Relaxed structures from a DFT study of these cases:
- solid Ti(C8H11)Br3 (C8H11 has SMILES Cc1cc[c-](C)c1C); molecular crystal, 2 formula units per primitive cell
- gaseous Ti(C8H11)Br3 (C8H11 has SMILES Cc1cc[c-](C)c1C); 2 formula units per primitive cell

They can include metastable forms, forms that only their symmetry keeps from distorting, and reference structures, such as a clean host or a free molecule. Many lattices were held, and may come from another functional.

The crystal (Ti(C8H11)Br3), relaxed in rev-vdW-DF2 with the lattice free:
{"group": "P-1", "cell": {"a": 6.804, "b": 8.515, "c": 11.015, "alpha": 92.98, "beta": 95.4, "gamma": 113.33}, "sites": [["Br", "2i", 0.242, 0.1252, 0.4275], ["Br", "2i", 0.2564, 0.1459, 0.0908], ["Br", "2i", 0.3531, 0.5454, 0.2899], ["C", "2i", 0.1288, 0.3313, 0.7842], ["C", "2i", 0.1924, 0.5039, 0.7375], ["C", "2i", 0.2096, 0.5384, 0.6128], ["C", "2i", 0.2122, 0.6827, 0.9406], ["C", "2i", 0.2312, 0.6617, 0.8074], ["C", "2i", 0.2548, 0.7151, 0.6052], ["C", "2i", 0.27, 0.7929, 0.7252], ["C", "2i", 0.3133, 0.9765, 0.7594], ["H", "2i", 0.0412, 0.6491, 0.9521], ["H", "2i", 0.0415, 0.7173, 0.1982], ["H", "2i", 0.1434, 0.2386, 0.7163], ["H", "2i", 0.1612, 0.9868, 0.7763], ["H", "2i", 0.1944, 0.4448, 0.5372], ["H", "2i", 0.2263, 0.3344, 0.8708], ["H", "2i", 0.2682, 0.599, 0.9938], ["H", "2i", 0.2779, 0.7815, 0.5224], ["H", "2i", 0.3036, 0.8164, 0.9803], ["H", "2i", 0.3786, 0.0566, 0.6856], ["H", "2i", 0.4266, 0.0298, 0.844], ["Ti", "2i", 0.4486, 0.3028, 0.2829]]}

A free molecule (3 Br, 8 C, 11 H and 1 Ti atoms), relaxed in rev-vdW-DF2:
23
pbc="F F F"
H 2.131 -0.553 2.49
H 2.79 -0.301 0.857
H 2.259 -1.921 1.354
H -2.208 -1.085 -2.139
H -1.481 0.498 -2.484
H -2.949 0.398 -1.482
H 2.159 -0.538 -1.432
H 0.775 -0.279 -2.514
H 1.074 -1.893 -1.826
H -0.535 -0.337 2.82
H -2.641 0.057 1.174
Br 0.826 2.448 2.617
Br 1.318 2.454 -1.099
Br -2.107 2.996 0.324
C 2.03 -0.845 1.437
C -1.992 -0.092 -1.708
C 1.11 -0.81 -1.613
C -0.516 -0.367 1.734
C -1.62 -0.161 0.87
C 0.647 -0.571 0.936
C -1.158 -0.233 -0.475
C 0.245 -0.506 -0.435
Ti -0.158 1.64 0.594
